Relaxed surfaces of Y2PdAs2 (P63/mmc)

Miller indices refer to the conventional cell with roughly a = 4.2 Å, c = 13.9 Å. A slab's termination, or an adsorbate's site, needn't be the most stable one. Unless it was free, the lattice is the bulk crystal's, which may come from another functional.

A (10-13) slab (32 As, 16 Pd and 32 Y atoms), relaxed in r2SCAN with the first 34 atoms held:
80
Lattice="8.4955 0 0 2.1239 17.9329 0 0 0 26.8983" pbc="T T F"
Y 4.248 12.871 11.476
Y 8.496 12.871 11.476
As 4.248 1.276 11.758
As 8.496 1.276 11.758
Y 2.124 3.527 11.959
Y 6.372 3.527 11.959
As 4.248 5.571 11.999
As 8.496 5.571 11.999
Y 2.124 7.614 12.039
Y 6.372 7.614 12.039
As 4.248 9.865 12.241
As 8.496 9.865 12.241
Y 2.124 16.204 12.523
Y 6.372 16.204 12.523
Pd 2.124 0.521 12.724
Pd 6.372 0.521 12.724
As 2.124 13.405 13.449
As 6.372 13.405 13.449
Pd 4.248 8.356 14.174
Pd 8.496 8.356 14.174
Y 2.124 10.607 14.376
Y 6.372 10.607 14.376
As 4.248 16.945 14.657
As 8.496 16.945 14.657
Y 4.248 1.263 14.859
Y 8.496 1.263 14.859
As 2.124 3.307 14.899
As 6.372 3.307 14.899
Y 4.248 5.35 14.939
Y 8.496 5.35 14.939
As 2.124 7.601 15.141
As 6.372 7.601 15.141
Y 4.248 13.94 15.422
Y 8.496 13.94 15.422
As 2.128 17.526 7.844
Pd 4.236 12.804 8.568
Pd 8.508 12.824 8.59
Y 2.132 15.004 8.821
Y 6.359 14.778 8.856
As 2.157 3.691 8.978
As 6.34 3.691 8.978
As 2.124 11.808 8.973
As 2.124 7.715 9.105
As 6.371 7.74 9.1
As 6.372 11.932 9.118
Y 4.251 5.64 9.181
Y 8.492 5.68 9.166
Y 4.221 9.67 9.301
Y 8.522 9.681 9.301
Y 1.93 0.615 9.602
Y 6.569 0.612 9.602
Pd 4.249 2.513 9.64
Pd 8.496 2.758 9.772
As 4.301 15.67 10.576
As 8.44 15.665 10.564
Pd 2.124 10.806 11.313
Pd 6.371 10.758 11.306
Pd 6.371 16.004 15.585
Pd 2.124 16.052 15.592
As 4.194 11.14 16.322
As 8.551 11.145 16.334
Pd 6.371 6.119 17.126
Pd 2.122 6.364 17.259
Y 4.442 8.262 17.296
Y 8.298 8.266 17.297
Y 4.274 17.14 17.597
Y 8.47 17.129 17.598
Y 2.121 3.237 17.717
Y 6.376 3.197 17.732
As 8.496 1.137 17.799
As 4.247 1.162 17.793
As 2.124 14.878 17.78
As 4.215 5.186 17.92
As 8.527 5.187 17.92
As 6.372 15.002 17.925
Y 2.136 12.033 18.042
Y 6.364 11.806 18.077
Pd 4.259 14.006 18.33
Pd 8.483 13.987 18.308
As 6.367 9.284 19.054

A (10-13) slab (16 As, 8 Pd and 16 Y atoms), relaxed in r2SCAN with the first 17 atoms held:
40
Lattice="4.2478 0 0 2.1239 17.9329 0 0 0 26.1734" pbc="T T F"
As 2.124 14.681 11.033
Y 4.248 16.932 11.235
As 4.248 1.043 11.274
Y 2.124 3.087 11.314
As 4.248 5.337 11.516
Y 2.124 11.676 11.798
Pd 4.248 13.927 11.999
As 2.124 8.877 12.724
Pd 4.248 3.828 13.449
Y 2.124 6.079 13.651
As 4.248 12.417 13.932
Y 2.124 14.668 14.134
Y 4.248 0.823 14.214
As 4.248 16.712 14.174
As 2.124 3.074 14.416
Y 4.248 9.412 14.697
Pd 2.124 11.663 14.899
Pd 4.248 8.237 7.713
Y 2.124 10.236 8.118
As 4.248 17.073 8.192
Y 4.248 1.115 8.449
As 2.124 3.191 8.364
As 2.124 7.386 8.422
Y 4.248 5.129 8.603
Pd 2.124 15.994 8.948
Y 4.248 14.097 9.035
As 4.248 11.197 9.747
Pd 2.124 6.254 10.628
Y 4.248 8.358 10.72
As 4.248 6.679 15.542
Pd 2.124 1.745 16.514
Y 4.248 3.903 16.729
Y 4.248 12.592 16.936
Y 4.248 16.644 16.975
As 4.248 0.682 17.144
As 2.124 10.436 17.123
As 2.124 14.572 17.072
Y 2.124 7.224 17.395
Pd 4.248 9.414 17.491
As 2.124 4.698 18.312

A (11-28) slab (32 As, 16 Pd and 32 Y atoms), relaxed in r2SCAN with the first 40 atoms held:
80
Lattice="7.3574 0 0 0 22.1019 0 0 0 25.0101" pbc="T T F"
Y 1.226 0.668 10.367
Y 6.131 11.718 10.367
Pd 0 3.514 10.468
As 2.452 3.514 10.468
As 0 9.04 10.468
Pd 0 14.565 10.468
As 4.905 14.565 10.468
As 0 20.091 10.468
Y 1.226 6.361 10.569
Y 6.131 17.412 10.569
Y 2.452 10.086 11.725
Y 4.905 21.137 11.725
Pd 3.679 1.882 11.826
As 6.131 1.882 11.826
As 3.679 7.407 11.826
As 1.226 12.932 11.826
Pd 3.679 12.932 11.826
As 3.679 18.458 11.826
Y 4.905 4.728 11.927
Y 2.452 15.779 11.927
Y 6.131 8.453 13.083
Y 1.226 19.504 13.083
Pd 0 0.249 13.184
As 2.452 0.249 13.184
As 0 5.774 13.184
Pd 0 11.3 13.184
As 4.905 11.3 13.184
As 0 16.825 13.184
Y 1.226 3.096 13.285
Y 6.131 14.146 13.285
Y 2.452 6.82 14.441
Y 4.905 17.871 14.441
As 3.679 4.141 14.542
As 1.226 9.667 14.542
Pd 3.679 9.667 14.542
As 3.679 15.192 14.542
Pd 3.679 20.718 14.542
As 6.131 20.718 14.542
Y 4.905 1.463 14.643
Y 2.452 12.514 14.643
As 2.487 7.027 7.687
As 4.87 18.078 7.687
As 7.23 1.209 7.789
As 0.127 12.26 7.789
Y 0.919 3.904 7.853
Y 6.438 14.954 7.853
Pd 0.077 6.703 8.025
Pd 7.28 17.754 8.025
Y 1.375 9.645 8.066
Y 5.982 20.696 8.066
Pd 3.435 4.978 8.778
Pd 3.923 16.029 8.778
Y 4.923 2.192 9.128
As 5.908 5.107 9.088
As 3.722 10.621 9.141
Y 2.435 13.242 9.128
As 1.449 16.158 9.088
As 3.636 21.672 9.141
Y 4.764 7.871 9.229
Y 2.593 18.922 9.229
Y 6.272 5.31 15.781
Y 1.086 16.361 15.781
As 7.314 2.56 15.869
As 5.128 8.074 15.922
Y 6.113 10.99 15.882
As 0.043 13.611 15.869
As 2.23 19.125 15.922
Y 1.244 22.041 15.882
Pd 0.244 8.204 16.232
Pd 7.113 19.255 16.232
Y 2.303 3.536 16.944
Y 5.054 14.587 16.944
Pd 3.601 6.478 16.985
Pd 3.756 17.529 16.985
As 3.552 0.921 17.221
Y 2.76 9.278 17.157
As 3.806 11.972 17.221
Y 4.598 20.329 17.157
As 1.192 6.155 17.323
As 6.166 17.206 17.323

A (10-10) slab (12 As, 6 Pd and 12 Y atoms), relaxed in r2SCAN with the first 10 atoms held:
30
Lattice="4.2478 0 0 0 14.1349 0 0 0 27.5623" pbc="T T F"
As 2.124 3.534 12.555
Y 2.124 8.703 12.555
Y 2.124 12.499 12.555
As 0 0 13.781
Pd 0 3.534 13.781
As 0 7.067 13.781
Pd 0 10.601 13.781
Y 2.124 1.635 15.007
Y 2.124 5.432 15.007
As 2.124 10.601 15.007
As 2.124 10.601 7.688
Y 0 8.824 8.921
Y 0 12.378 8.921
As 2.124 0.036 10.065
Pd 2.124 3.534 10.145
As 2.124 7.032 10.065
Pd 2.124 10.601 10.17
Y 0 1.564 11.332
Y 0 5.504 11.332
As 0 10.601 11.375
As 0 3.534 16.187
Y 0 8.631 16.23
Y 0 12.571 16.23
Pd 2.124 3.534 17.393
Pd 2.124 10.601 17.417
As 2.124 7.103 17.497
As 2.124 14.099 17.497
Y 0 1.757 18.641
Y 0 5.311 18.641
As 2.124 3.534 19.875

A (30-38) slab (44 As, 22 Pd and 44 Y atoms), relaxed in r2SCAN with the first 30 atoms held:
110
Lattice="4.2478 0 0 0 51.6164 0 0 0 25.5237" pbc="T T F"
Y 0 37.366 11.68
Y 0 45.969 11.68
As 2.124 9.515 11.754
Pd 2.124 22.419 11.754
Y 0 24.678 11.829
As 2.124 31.022 11.754
Y 0 33.28 11.829
As 2.124 35.323 11.754
As 2.124 39.625 11.754
Pd 2.124 48.227 11.754
Y 2.124 19.461 12.687
Y 2.124 28.064 12.687
Pd 0 4.514 12.762
Y 2.124 6.773 12.837
As 0 13.117 12.762
Y 2.124 15.376 12.837
As 0 17.419 12.762
As 0 21.72 12.762
Pd 0 30.323 12.762
As 0 43.227 12.762
Y 0 1.557 13.694
Y 0 10.159 13.694
As 2.124 3.815 13.769
Pd 2.124 12.418 13.769
As 2.124 25.322 13.769
Pd 2.124 38.226 13.769
Y 0 40.485 13.844
As 2.124 46.829 13.769
Y 0 49.088 13.844
As 2.124 51.13 13.769
As 2.124 3.628 7.725
As 2.124 7.852 7.679
Y 0 5.716 7.83
Pd 2.124 42.249 7.772
As 2.124 51.184 7.778
Y 0 1.606 7.919
As 2.124 29.575 7.963
Y 0 14.283 8.066
Pd 2.124 17.113 8.103
Y 0 44.307 8.138
As 0 41.508 8.587
Pd 0 50.18 8.623
As 0 37.293 8.742
As 0 11.716 8.753
Y 2.124 26.986 8.819
Y 2.124 39.211 8.848
Y 2.124 48.28 8.813
As 0 33.26 8.916
Y 2.124 35.175 8.967
Pd 0 24.953 9.183
As 2.124 23.646 9.426
Pd 2.124 32.058 9.384
Y 0 8.978 9.465
As 2.124 15.202 9.641
As 2.124 19.531 9.56
Y 0 30.095 9.65
As 2.124 45.406 9.648
Y 0 21.641 9.708
Pd 2.124 6.789 9.923
Y 0 17.672 9.891
Y 2.124 3.685 10.617
Y 2.124 12.215 10.637
As 0 27.299 10.693
As 0 1.64 10.788
As 0 5.888 10.773
Pd 0 40.443 10.81
Y 2.124 42.593 10.805
As 0 48.97 10.768
Y 2.124 51.26 10.818
Pd 0 14.877 10.941
Pd 0 19.96 14.583
As 0 33.197 14.736
Y 2.124 35.193 14.705
Y 2.124 43.86 14.719
Pd 0 46.011 14.714
As 0 7.538 14.831
As 0 28.949 14.751
As 0 37.484 14.756
Y 2.124 22.622 14.887
Y 2.124 31.152 14.907
Y 0 17.165 15.633
Pd 2.124 28.048 15.601
Y 0 13.196 15.816
Y 0 4.742 15.874
As 2.124 19.635 15.883
As 2.124 41.047 15.876
As 2.124 15.306 15.964
Pd 2.124 2.779 16.139
As 2.124 11.191 16.098
Y 0 25.859 16.059
Pd 0 9.884 16.341
As 0 1.577 16.608
Y 2.124 51.278 16.557
Y 2.124 7.851 16.704
Y 2.124 38.173 16.711
Y 2.124 47.242 16.676
As 0 23.121 16.771
As 0 49.161 16.782
Pd 0 36.274 16.901
As 0 44.946 16.937
Pd 2.124 17.724 17.421
Y 0 42.146 17.386
Y 0 20.554 17.458
As 2.124 5.262 17.561
Y 0 33.232 17.605
Y 0 29.121 17.693
As 2.124 35.27 17.745
As 2.124 26.985 17.844
As 2.124 31.209 17.799
Pd 2.124 44.205 17.751
